Relaxed structures from a DFT study of interstitial H in amorphous In-Ga-Zn oxide (In:Ga:Zn = 4:1:1)

They can include metastable forms and reference structures, such as a clean host or a free molecule. Learned potentials proposed many of the starting structures, and made any amorphous part.

A periodic cell (Ga12HIn48O102Zn12, charge +1), relaxed in r2SCAN:
175
Lattice="13.1759 0 0 0 13.1759 0 0 0 13.1759" pbc="T T T"
O 1.643 6.604 0.139
In 7.979 10.345 0.056
In 10.763 12.478 0.229
O 2.632 1.471 0.385
O 4.012 11.137 0.417
O 6.273 8.859 0.533
O 9.174 5.813 0.632
In 7.61 7.196 0.596
O 1.256 9.285 0.609
O 12.018 10.847 0.642
O 5.09 0.722 0.759
O 11.829 1.131 0.785
O 1.323 12.413 0.841
O 12.104 4.88 0.956
O 8.977 8.849 1.093
In 10.998 9.038 1.108
O 6.6 11.515 1.128
O 7.997 1.249 1.16
O 12.356 7.482 1.152
O 0.922 3.045 1.29
Ga 0.526 10.884 1.408
O 4.328 3.396 1.528
O 9.309 11.743 1.485
O 3.938 6.445 1.568
In 3.285 12.891 1.555
In 2.251 7.7 1.889
In 6.049 2.191 1.96
Ga 2.612 2.681 1.981
In 5.2 10.062 1.968
In 12.227 3.018 2.2
Zn 7.541 12.762 2.24
Zn 9.055 2.147 2.521
Ga 12.435 6.107 2.458
In 8.937 5.178 2.606
O 7.341 6.568 2.666
O 7.502 3.482 2.788
O 10.293 3.547 2.813
O 3.476 9.107 2.765
In 4.352 5.082 3.01
O 3.029 1.217 3.135
O 0.877 6.912 3.204
O 11.165 9.553 3.194
O 0.885 10.732 3.201
O 4.169 11.733 3.155
O 10.736 6.376 3.329
In 9.639 10.982 3.427
O 2.54 3.935 3.464
O 6.315 0.812 3.588
O 9.375 0.685 3.705
O 12.745 4.627 3.717
O 12.382 1.715 3.799
O 5.971 9.062 3.754
Ga 7.274 7.754 4.03
Zn 2.685 10.693 4.002
O 7.767 11.596 3.971
H 1.706 8.369 4.395
O 8.644 8.999 4.377
O 11.238 11.967 4.426
Ga 11.052 0.618 4.462
In 10.466 8.036 4.525
O 5.229 4.111 4.58
Zn 10.85 4.578 4.568
In 1.465 5.456 4.575
Zn 4.239 8.266 4.616
In 12.627 10.427 4.646
O 3.655 6.343 4.705
In 4.63 13.073 4.704
In 2.582 2.317 4.912
In 7.19 3.568 4.877
O 8.891 4.905 4.857
O 2.244 8.915 5.001
In 7.84 0.257 5.148
In 6.792 10.322 5.344
O 12.352 8.395 5.433
In 12.835 2.619 5.706
O 6.906 7.057 5.72
O 1.091 1.073 5.754
O 3.09 11.747 5.802
O 4.235 1.595 5.886
O 1.418 3.793 5.945
O 6.15 12.294 6.022
O 11.055 1.609 6.056
O 7.808 2.066 6.106
O 5.049 9.405 6.233
O 11.768 4.494 6.347
In 4.787 5.239 6.351
O 1.074 6.46 6.466
O 10.03 7.21 6.518
O 0.306 10.734 6.544
O 9.133 12.703 6.615
In 8.366 5.777 6.742
In 12.172 6.812 6.808
In 1.372 8.606 6.816
O 6.703 4.452 6.893
In 1.525 12.679 6.959
O 7.782 9.697 7.216
O 10.311 10.054 7.202
Zn 3.917 10.613 7.275
In 6.213 8.123 7.535
Zn 1.696 4.842 7.607
O 4.621 6.808 7.647
Ga 4.056 2.028 7.685
Ga 9.307 8.549 7.673
In 10.391 0.831 7.822
O 3.741 3.883 7.76
Ga 8.985 11.311 7.778
Zn 12.073 10.161 7.856
Zn 6.057 12.763 7.903
In 7.482 2.817 8.023
O 9.279 4.334 8.038
Ga 11.123 4.379 8.084
O 2.77 0.916 8.341
O 13.089 8.435 8.32
O 2.72 9.206 8.313
O 5.769 1.493 8.367
O 8.005 7.144 8.422
O 12.417 0.888 8.522
O 11.885 5.96 8.647
O 4.598 11.711 8.742
O 1.174 11.9 8.841
O 7.555 11.865 8.98
O 10.279 12.148 9.022
O 8.939 1.591 9.142
O 1.278 3.729 9.18
O 2.084 6.217 9.193
In 3.729 7.538 9.402
O 11.335 3.237 9.482
O 9.912 8.486 9.468
O 5.564 8.764 9.51
In 1.193 9.932 9.683
Zn 6.025 10.719 9.665
In 0.184 6.781 9.836
In 0.048 2.314 9.885
O 12.291 10.53 9.938
O 7.319 3.635 10.008
In 3.107 4.306 9.978
In 12.443 12.592 9.978
In 2.876 12.777 9.971
In 9.391 3.64 10.231
Ga 8.803 7.149 10.172
Zn 5.81 1.435 10.312
In 8.9 12.896 10.439
O 4.465 5.818 10.548
O 4.669 3.037 10.688
O 9.648 5.673 10.871
In 10.645 9.734 10.916
O 2.475 10.972 10.938
O 0.862 0.524 10.968
O 0.909 8.37 11.08
O 4.409 0.349 11.239
In 6.121 4.622 11.306
O 10.933 0.214 11.469
O 7.257 0.572 11.505
O 7.977 7.99 11.581
In 5.924 8.452 11.622
O 6.397 10.657 11.575
O 12.763 6.026 11.715
O 3.82 8.169 11.755
O 12.921 2.833 11.944
O 9.437 11.156 11.864
O 9.403 2.759 12.142
O 2.717 4.27 12.172
O 11.302 8.288 12.23
Zn 11.155 2.069 12.315
In 2.828 9.832 12.52
Ga 7.825 1.967 12.644
In 4.227 2.324 12.604
In 10.839 6.056 12.633
O 6.019 6.245 12.607
In 5.57 12.331 12.567
In 3.745 6.16 12.669
Ga 0.202 7.74 12.705
O 6.363 3.069 12.85
In 0.715 4.556 12.889
In 0.659 1.074 13.043

A periodic cell (Ga12HIn48O102Zn12, charge +1), relaxed in HSE06:
175
Lattice="13.1759 0 0 0 13.1759 0 0 0 13.1759" pbc="T T T"
In 7.975 10.339 0.044
O 1.643 6.626 0.138
In 10.778 12.47 0.24
O 2.629 1.48 0.377
O 4.012 11.133 0.418
O 6.275 8.85 0.528
O 9.192 5.832 0.624
In 7.612 7.19 0.577
O 1.284 9.303 0.6
O 12.024 10.846 0.652
O 5.086 0.71 0.762
O 11.841 1.117 0.785
O 1.328 12.422 0.849
O 12.121 4.913 0.956
O 8.988 8.849 1.041
In 10.998 9.047 1.109
O 6.605 11.499 1.12
O 7.985 1.256 1.166
O 12.377 7.524 1.163
O 0.919 3.052 1.291
Ga 0.539 10.885 1.402
O 9.322 11.751 1.487
O 4.334 3.369 1.551
O 3.91 6.41 1.578
In 3.281 12.893 1.555
In 2.255 7.7 1.885
In 6.058 2.183 1.968
Ga 2.607 2.674 1.98
In 5.202 10.054 1.962
In 12.246 3.053 2.222
Zn 7.536 12.752 2.239
Zn 9.056 2.152 2.531
Ga 12.443 6.136 2.455
In 8.953 5.187 2.591
O 7.387 6.591 2.652
O 7.51 3.482 2.791
O 10.3 3.562 2.785
O 3.491 9.093 2.761
In 4.324 5.062 3.023
O 2.981 1.205 3.124
O 4.16 11.739 3.15
O 0.9 6.908 3.204
O 11.152 9.566 3.193
O 0.883 10.727 3.196
O 10.743 6.395 3.328
In 9.653 11.006 3.426
O 2.533 3.914 3.479
O 6.311 0.796 3.579
O 9.381 0.704 3.728
O 12.746 4.658 3.708
O 5.985 9.072 3.75
O 12.364 1.76 3.829
Ga 7.29 7.766 4.021
Zn 2.686 10.682 3.994
O 7.79 11.601 3.986
H 1.725 8.349 4.4
O 8.656 9.007 4.371
O 11.251 11.976 4.417
Ga 11.058 0.624 4.476
In 10.465 8.046 4.52
O 5.262 4.144 4.575
Zn 10.861 4.595 4.562
In 1.458 5.445 4.578
Zn 4.249 8.25 4.614
In 12.629 10.43 4.634
O 3.651 6.322 4.716
In 4.639 13.06 4.702
O 8.9 4.915 4.85
In 2.534 2.28 4.902
In 7.208 3.59 4.872
O 2.251 8.901 5.005
In 7.841 0.265 5.15
In 6.808 10.32 5.342
O 12.336 8.408 5.429
O 6.937 7.075 5.713
O 1.067 1.056 5.782
In 12.821 2.606 5.752
O 3.1 11.735 5.802
O 4.197 1.579 5.86
O 1.398 3.776 5.937
O 6.152 12.291 6.011
O 11.068 1.572 6.088
O 7.77 2.073 6.097
O 5.074 9.396 6.229
O 11.759 4.478 6.355
In 4.792 5.22 6.353
O 1.062 6.459 6.457
O 10.041 7.221 6.519
O 0.314 10.73 6.523
O 9.111 12.711 6.63
In 8.375 5.788 6.732
In 12.176 6.829 6.803
In 1.374 8.602 6.811
O 6.718 4.465 6.886
In 1.552 12.659 6.952
O 7.785 9.699 7.21
O 10.306 10.063 7.233
Zn 3.932 10.593 7.271
In 6.226 8.116 7.527
Zn 1.697 4.814 7.609
O 4.646 6.796 7.633
Ga 4.056 2.02 7.662
O 3.741 3.871 7.745
Ga 9.308 8.553 7.679
In 10.371 0.826 7.842
Zn 12.084 10.172 7.841
Ga 8.979 11.317 7.786
Zn 6.06 12.757 7.901
In 7.479 2.832 8.018
O 9.276 4.356 8.037
Ga 11.114 4.407 8.094
O 2.803 0.876 8.323
O 13.1 8.447 8.31
O 2.712 9.184 8.313
O 5.768 1.499 8.36
O 8.015 7.153 8.41
O 12.371 0.915 8.584
O 11.916 5.973 8.632
O 4.608 11.694 8.737
O 1.173 11.901 8.832
O 7.553 11.859 8.988
O 10.261 12.164 9.031
O 8.927 1.611 9.137
O 1.304 3.682 9.183
O 2.079 6.203 9.193
In 3.739 7.508 9.373
O 11.325 3.287 9.505
O 9.892 8.496 9.484
O 5.557 8.741 9.505
In 1.191 9.937 9.675
Zn 6.03 10.701 9.666
In 0.193 6.793 9.835
In 0.017 2.337 9.914
O 12.289 10.549 9.938
O 7.31 3.67 9.997
In 3.093 4.301 10.004
In 12.442 12.602 9.996
In 2.888 12.761 9.957
In 9.375 3.648 10.233
Ga 8.796 7.146 10.166
Zn 5.795 1.431 10.308
In 8.896 12.887 10.448
O 4.451 5.809 10.547
O 4.646 3.03 10.716
O 9.656 5.68 10.864
In 10.66 9.73 10.914
O 2.462 10.973 10.933
O 0.837 0.532 10.98
O 0.888 8.382 11.068
O 4.411 0.326 11.236
In 6.099 4.611 11.31
O 10.913 0.192 11.491
O 7.262 0.568 11.501
O 7.935 7.947 11.568
In 5.91 8.446 11.622
O 6.381 10.648 11.582
O 12.767 6.038 11.712
O 3.822 8.17 11.769
O 9.429 11.129 11.853
O 12.91 2.842 11.962
O 9.391 2.747 12.128
O 2.697 4.305 12.177
O 11.307 8.293 12.233
Zn 11.144 2.055 12.331
In 2.839 9.84 12.507
Ga 7.821 1.958 12.645
In 4.242 2.298 12.62
In 10.843 6.072 12.615
O 6.001 6.22 12.616
In 5.562 12.318 12.573
In 3.74 6.166 12.675
Ga 0.205 7.749 12.704
O 6.355 3.053 12.839
In 0.708 4.568 12.893
In 0.657 1.078 13.045

A periodic cell (Ga12HIn48O102Zn12, charge -1), relaxed in r2SCAN:
175
Lattice="13.1759 0 0 0 13.1759 0 0 0 13.1759" pbc="T T T"
In 7.981 10.393 0.046
O 1.535 6.617 0.105
In 10.7 12.535 0.213
O 4.049 11.358 0.317
O 2.659 1.456 0.401
In 7.7 7.207 0.521
O 6.341 8.879 0.539
O 0.92 9.272 0.484
O 9.137 5.674 0.586
O 11.943 10.955 0.698
O 5.139 0.768 0.757
O 11.809 1.149 0.756
O 9.067 8.864 0.886
O 1.318 12.426 0.879
O 12.075 4.724 0.955
O 12.11 7.267 1.049
In 11.07 9.061 1.036
O 8.021 1.266 1.179
O 6.588 11.522 1.15
O 0.917 2.98 1.281
Ga 0.48 10.902 1.388
O 4.329 3.393 1.532
O 9.253 11.785 1.476
O 3.31 9.241 1.634
In 3.309 12.905 1.579
O 3.705 6.353 1.653
In 2.087 7.67 1.927
In 5.177 10.075 1.93
In 6.027 2.191 1.986
Ga 2.614 2.688 2.01
In 12.201 2.902 2.19
Zn 7.497 12.779 2.262
Ga 12.349 5.957 2.439
Zn 9.02 2.116 2.609
In 8.909 5.128 2.614
O 7.756 6.845 2.615
O 10.274 3.501 2.845
O 7.46 3.441 2.86
In 4.421 5.082 3.112
O 0.715 6.788 3.128
O 11.09 9.522 3.124
O 3.14 1.243 3.177
O 0.872 10.708 3.172
O 4.085 11.626 3.197
O 2.522 3.978 3.418
O 10.729 6.255 3.399
In 9.599 10.986 3.401
H 6.066 5.593 3.475
O 6.281 0.776 3.605
O 12.399 1.552 3.741
O 9.37 0.653 3.766
O 12.741 4.439 3.753
O 5.769 9.002 3.773
Ga 7.175 7.773 4.021
O 7.73 11.601 3.98
Zn 2.589 10.736 4.178
In 10.366 8.002 4.438
O 8.564 9.065 4.382
O 11.194 11.909 4.443
Ga 11.052 0.566 4.518
Zn 10.786 4.498 4.609
In 1.477 5.494 4.562
In 12.595 10.375 4.585
In 4.609 13.002 4.733
In 6.968 3.603 4.901
O 4.845 3.723 4.87
O 8.799 4.848 4.859
O 3.627 6.256 4.886
O 2.508 8.945 4.87
In 2.899 2.492 4.974
Zn 4.264 8.15 5.019
In 7.815 0.265 5.185
O 12.247 8.405 5.336
In 6.818 10.292 5.366
In 12.956 2.67 5.506
O 1.264 1.206 5.747
O 6.924 7.131 5.74
O 3.094 11.781 5.896
O 1.533 3.866 5.955
O 4.209 1.353 6.09
O 11.178 1.621 6.057
O 7.71 2.099 6.092
O 6.171 12.259 6.054
O 11.802 4.47 6.304
O 1.038 6.508 6.407
O 5.145 9.425 6.37
O 0.356 10.733 6.443
In 4.668 5.158 6.493
O 10.008 7.233 6.481
In 1.46 8.659 6.602
O 9.171 12.764 6.633
In 8.361 5.786 6.708
In 12.171 6.899 6.781
O 6.662 4.504 6.898
In 1.56 12.817 7.013
O 10.362 10.085 7.229
O 7.84 9.72 7.261
Zn 3.899 10.611 7.333
Zn 1.629 4.88 7.612
In 6.269 8.111 7.625
O 4.648 6.821 7.69
Ga 9.345 8.574 7.662
In 10.466 0.894 7.836
Ga 4.051 1.951 7.823
Zn 12.168 10.149 7.776
Ga 9.035 11.349 7.78
O 3.755 3.799 7.907
Zn 6.057 12.761 7.922
In 7.471 2.845 8.02
O 9.291 4.331 7.995
Ga 11.146 4.349 8.014
O 13.15 8.424 8.171
O 2.738 9.178 8.267
O 5.803 1.481 8.435
O 8.038 7.118 8.418
O 12.514 0.823 8.499
O 2.71 0.948 8.535
O 11.852 5.957 8.586
O 4.611 11.715 8.796
O 1.243 11.841 8.826
O 7.588 11.889 8.985
O 10.315 12.195 9.026
O 8.947 1.622 9.121
O 2.108 6.197 9.128
O 1.218 3.807 9.224
O 11.343 3.16 9.386
In 3.713 7.561 9.437
O 9.911 8.492 9.467
O 5.577 8.783 9.551
In 1.242 9.864 9.672
Zn 6.071 10.727 9.683
In 0.179 6.695 9.775
In 0.101 2.272 9.851
O 12.328 10.504 9.876
O 7.332 3.726 9.99
In 3.099 4.323 10.006
In 12.481 12.552 9.98
In 2.878 12.683 10.076
In 9.414 3.662 10.196
Ga 8.831 7.124 10.156
Zn 5.823 1.475 10.366
In 8.918 12.942 10.425
O 4.448 5.845 10.585
O 4.689 3.075 10.738
O 9.703 5.674 10.864
In 10.661 9.784 10.867
O 0.867 0.471 10.996
O 0.909 8.248 10.951
O 2.432 10.871 11.052
O 4.423 0.381 11.238
In 6.121 4.67 11.337
O 10.947 0.238 11.443
O 7.291 0.612 11.525
O 7.923 7.908 11.533
O 6.444 10.681 11.588
O 12.714 5.955 11.667
In 5.887 8.465 11.665
O 3.787 8.194 11.762
O 9.445 11.197 11.83
O 12.961 2.811 11.903
O 9.431 2.763 12.102
O 2.711 4.285 12.193
O 11.41 8.374 12.152
Zn 11.191 2.092 12.265
In 4.237 2.377 12.65
Ga 0.134 7.759 12.608
In 5.615 12.392 12.552
Ga 7.857 2.012 12.674
In 10.857 6.01 12.69
In 3.7 6.212 12.743
O 5.979 6.258 12.687
In 2.83 9.824 12.764
O 6.409 3.119 12.862
In 0.706 4.549 12.891
In 0.68 1.07 13.058

A periodic cell (Ga12HIn48O102Zn12, charge -1), relaxed in HSE06:
175
Lattice="13.1759 0 0 0 13.1759 0 0 0 13.1759" pbc="T T T"
In 7.969 10.379 0.023
O 1.525 6.646 0.083
In 10.717 12.533 0.233
O 4.031 11.359 0.33
O 2.661 1.468 0.397
In 7.688 7.203 0.513
O 6.333 8.866 0.527
O 0.941 9.308 0.453
O 9.152 5.706 0.594
O 11.941 10.956 0.723
O 5.14 0.757 0.766
O 11.815 1.151 0.776
O 12.09 4.756 0.948
O 9.056 8.865 0.859
O 1.307 12.454 0.905
O 12.105 7.298 1.042
In 11.049 9.073 1.031
O 6.589 11.498 1.144
O 8 1.281 1.19
O 0.92 2.992 1.282
Ga 0.488 10.91 1.383
O 4.34 3.371 1.541
O 9.257 11.796 1.469
O 3.683 6.303 1.625
O 3.335 9.202 1.601
In 3.3 12.914 1.584
In 2.105 7.648 1.896
In 5.174 10.063 1.923
In 6.029 2.18 2.002
Ga 2.616 2.691 2.009
In 12.222 2.947 2.21
Zn 7.489 12.767 2.254
Ga 12.351 5.997 2.438
Zn 9.017 2.127 2.62
In 8.913 5.139 2.615
O 7.728 6.828 2.603
O 10.276 3.518 2.819
O 7.456 3.441 2.871
In 4.411 5.081 3.117
O 0.74 6.809 3.115
O 11.061 9.526 3.114
O 3.118 1.247 3.172
O 0.874 10.698 3.166
O 4.079 11.634 3.192
O 2.527 3.976 3.423
O 10.716 6.282 3.39
In 9.609 11.004 3.383
H 6.053 5.591 3.461
O 6.283 0.757 3.601
O 12.733 4.511 3.721
O 9.378 0.671 3.784
O 12.384 1.619 3.777
O 5.775 9.007 3.767
Ga 7.17 7.768 4.011
O 7.756 11.597 3.99
Zn 2.59 10.734 4.181
In 10.349 8.012 4.431
O 8.552 9.051 4.378
O 11.212 11.911 4.403
Ga 11.065 0.562 4.511
Zn 10.809 4.51 4.596
In 1.454 5.487 4.552
In 12.597 10.375 4.567
In 4.626 12.989 4.731
In 6.976 3.609 4.905
O 4.859 3.722 4.875
O 8.807 4.851 4.857
O 3.622 6.238 4.892
O 2.536 8.957 4.908
In 2.893 2.493 4.965
Zn 4.274 8.132 5.027
In 7.822 0.263 5.186
O 12.213 8.429 5.313
In 6.839 10.283 5.363
In 12.956 2.609 5.592
O 6.935 7.127 5.734
O 1.284 1.188 5.772
O 1.519 3.859 5.941
O 3.125 11.769 5.899
O 6.18 12.249 6.041
O 4.199 1.347 6.063
O 11.221 1.499 6.1
O 7.698 2.096 6.088
O 11.791 4.339 6.304
O 1.005 6.523 6.382
O 5.181 9.41 6.37
O 0.368 10.713 6.418
In 4.674 5.141 6.491
O 10.017 7.237 6.486
In 1.47 8.669 6.608
O 9.136 12.741 6.65
In 8.365 5.788 6.699
In 12.172 6.986 6.796
O 6.675 4.503 6.893
In 1.646 12.812 7.018
O 7.848 9.713 7.258
O 10.363 10.083 7.26
Zn 3.928 10.583 7.333
Zn 1.587 4.878 7.603
In 6.28 8.094 7.622
O 4.658 6.81 7.672
Ga 9.346 8.571 7.672
Ga 4.082 1.946 7.8
Zn 12.18 10.19 7.767
Ga 9.018 11.331 7.797
In 10.435 0.845 7.852
O 3.776 3.783 7.902
Zn 6.069 12.745 7.922
In 7.489 2.849 8.017
O 9.29 4.351 7.996
Ga 11.14 4.357 8.012
O 13.15 8.448 8.162
O 2.733 9.163 8.277
O 5.824 1.478 8.43
O 8.049 7.125 8.412
O 2.776 0.903 8.514
O 11.912 5.95 8.535
O 12.442 0.871 8.597
O 4.623 11.695 8.792
O 1.243 11.858 8.818
O 7.582 11.872 9.003
O 10.289 12.182 9.045
O 8.954 1.629 9.12
O 2.089 6.183 9.122
O 1.247 3.748 9.201
O 11.334 3.256 9.449
In 3.716 7.531 9.41
O 9.905 8.498 9.481
O 5.574 8.754 9.545
In 1.25 9.884 9.67
Zn 6.066 10.705 9.692
In 0.178 6.709 9.778
In 0.047 2.319 9.9
O 12.339 10.541 9.88
O 7.33 3.748 9.979
In 3.09 4.305 9.998
In 12.496 12.576 10.017
In 2.889 12.681 10.077
In 9.402 3.687 10.211
Ga 8.826 7.133 10.163
Zn 5.813 1.464 10.363
In 8.912 12.929 10.438
O 4.434 5.826 10.564
O 4.665 3.061 10.757
O 9.707 5.694 10.874
O 0.887 8.27 10.928
In 10.675 9.801 10.851
O 0.862 0.494 11.017
O 2.439 10.878 11.047
O 4.431 0.358 11.242
In 6.099 4.654 11.324
O 10.936 0.218 11.477
O 7.297 0.605 11.527
O 7.896 7.894 11.528
O 6.417 10.671 11.6
O 12.707 5.977 11.659
In 5.875 8.444 11.66
O 3.785 8.183 11.75
O 9.435 11.175 11.82
O 12.942 2.824 11.936
O 9.414 2.759 12.097
O 2.682 4.319 12.174
O 11.421 8.416 12.153
Zn 11.17 2.084 12.301
Ga 0.13 7.796 12.6
In 5.599 12.376 12.565
Ga 7.847 2.004 12.676
In 4.255 2.358 12.667
In 10.866 6.024 12.695
In 3.691 6.206 12.722
O 5.967 6.244 12.662
O 6.398 3.108 12.839
In 2.846 9.819 12.75
In 0.698 4.573 12.89
In 0.679 1.09 13.074

A periodic cell (Ga12HIn48O102Zn12, charge -1), relaxed in r2SCAN:
175
Lattice="13.1759 0 0 0 13.1759 0 0 0 13.1759" pbc="T T T"
In 7.987 10.406 0.049
O 1.589 6.644 0.226
In 10.726 12.528 0.187
O 3.972 11.339 0.338
O 2.638 1.461 0.377
O 6.411 8.912 0.509
O 9.16 5.8 0.642
In 7.648 7.22 0.595
O 0.993 9.302 0.596
O 5.105 0.762 0.75
O 11.803 1.16 0.741
O 11.934 10.938 0.731
O 12.075 4.761 0.935
O 3.681 8.783 1.031
In 11.04 9.043 1.037
O 1.243 12.468 0.96
O 7.981 1.281 1.145
O 12.149 7.3 1.05
O 9.014 8.911 1.093
O 6.55 11.521 1.137
O 0.932 3.034 1.294
O 9.219 11.821 1.398
Ga 0.461 10.908 1.461
O 4.316 3.365 1.559
In 3.261 12.864 1.582
O 3.744 6.287 1.786
In 5.11 10.042 1.872
In 6.04 2.186 1.971
Ga 2.608 2.638 1.996
In 2.187 7.774 2.066
In 12.179 2.939 2.15
Zn 7.49 12.783 2.233
Ga 12.35 5.99 2.429
Zn 9.021 2.158 2.514
In 8.883 5.159 2.618
O 7.292 6.551 2.648
O 7.445 3.48 2.842
O 10.25 3.542 2.809
In 4.318 4.997 3.14
O 0.728 6.76 3.138
O 11.089 9.465 3.123
O 3.084 1.164 3.152
O 0.889 10.642 3.245
In 9.555 10.867 3.248
O 4.021 11.528 3.195
O 10.69 6.288 3.361
O 2.513 3.842 3.499
H 2.961 8.736 3.467
O 6.269 0.765 3.577
O 9.284 0.708 3.7
O 12.319 1.588 3.694
O 12.69 4.464 3.727
O 5.736 8.988 3.716
O 7.755 11.56 3.928
Ga 7.081 7.71 4.021
O 11.124 11.905 4.193
O 8.495 8.927 4.328
Ga 10.985 0.528 4.4
Zn 2.527 10.699 4.359
In 1.385 5.383 4.539
In 10.359 7.995 4.478
Zn 10.8 4.554 4.6
In 12.553 10.451 4.644
O 5.195 4.067 4.695
In 4.588 13.024 4.679
Zn 4.078 8.297 4.814
In 7.161 3.543 4.934
O 8.832 4.891 4.881
O 3.544 6.278 4.864
In 2.614 2.279 4.953
In 7.824 0.23 5.155
In 6.819 10.303 5.301
O 12.18 8.503 5.365
In 12.786 2.605 5.539
O 1.061 1.102 5.679
O 6.805 6.999 5.733
O 2.599 9.277 5.742
O 4.272 1.579 5.918
O 1.407 3.736 5.934
O 3.062 11.97 5.859
O 11.071 1.493 5.991
O 6.157 12.294 5.986
O 7.791 2.041 6.144
O 11.74 4.342 6.313
O 5.206 9.486 6.313
In 4.759 5.251 6.439
O 0.971 6.297 6.432
O 13.136 11.275 6.446
O 10.015 7.2 6.511
O 9.155 12.658 6.585
In 8.356 5.773 6.759
In 12.243 7.139 6.869
O 6.678 4.457 6.972
In 1.388 12.778 6.993
In 2.135 7.867 7.141
O 7.865 9.685 7.2
Zn 3.756 10.542 7.181
O 10.393 10.022 7.296
O 4.39 7.008 7.511
In 6.231 8.143 7.548
Zn 1.62 4.679 7.598
Ga 4.049 1.995 7.71
Ga 9.34 8.539 7.681
In 10.438 0.793 7.782
O 3.713 3.861 7.792
Zn 12.244 10.2 7.754
Ga 9.024 11.28 7.765
Zn 6.014 12.727 7.867
Ga 11.163 4.423 8.038
In 7.488 2.804 8.065
O 9.303 4.356 8.054
O 0.165 8.476 8.194
O 2.711 0.984 8.424
O 5.769 1.472 8.379
O 7.986 7.115 8.424
O 12.479 0.88 8.508
O 11.923 6.026 8.565
O 2.907 9.196 8.582
O 4.566 11.679 8.702
O 1.238 11.848 8.843
O 7.564 11.873 8.948
O 2.132 6.33 8.999
O 10.298 12.16 9.017
O 8.998 1.6 9.11
O 1.255 3.873 9.325
O 11.4 3.292 9.459
O 9.909 8.433 9.478
O 5.738 8.755 9.526
In 3.873 7.557 9.564
Zn 6.025 10.727 9.633
In 1.24 9.87 9.697
In 0.237 6.702 9.838
In 0.093 2.311 9.878
O 12.33 10.507 9.891
In 3.176 4.356 9.98
In 12.485 12.564 9.959
In 2.917 12.682 9.958
O 7.351 3.616 10.057
In 9.441 3.65 10.209
Ga 8.801 7.108 10.174
Zn 5.802 1.439 10.319
O 4.669 5.76 10.299
In 8.9 12.914 10.403
O 4.672 3.034 10.73
In 10.661 9.761 10.841
O 9.694 5.666 10.884
O 0.847 0.511 10.972
O 0.921 8.284 11.057
O 2.384 10.954 11.065
O 4.414 0.346 11.201
In 6.124 4.645 11.341
O 10.941 0.237 11.43
O 7.277 0.606 11.491
O 7.969 7.897 11.594
O 3.851 8.118 11.618
O 6.402 10.693 11.555
O 12.769 5.982 11.706
In 5.949 8.497 11.659
O 9.437 11.165 11.808
O 12.978 2.842 11.938
O 9.431 2.772 12.127
O 2.792 4.445 12.168
O 11.352 8.357 12.172
Zn 11.195 2.102 12.255
Ga 7.838 2.007 12.627
In 4.244 2.345 12.638
In 2.816 9.783 12.636
In 5.561 12.366 12.557
In 10.868 6.052 12.672
O 5.932 6.264 12.673
Ga 0.192 7.766 12.716
O 6.39 3.118 12.874
In 0.763 4.585 12.913
In 3.736 6.332 12.892
In 0.662 1.067 13.038
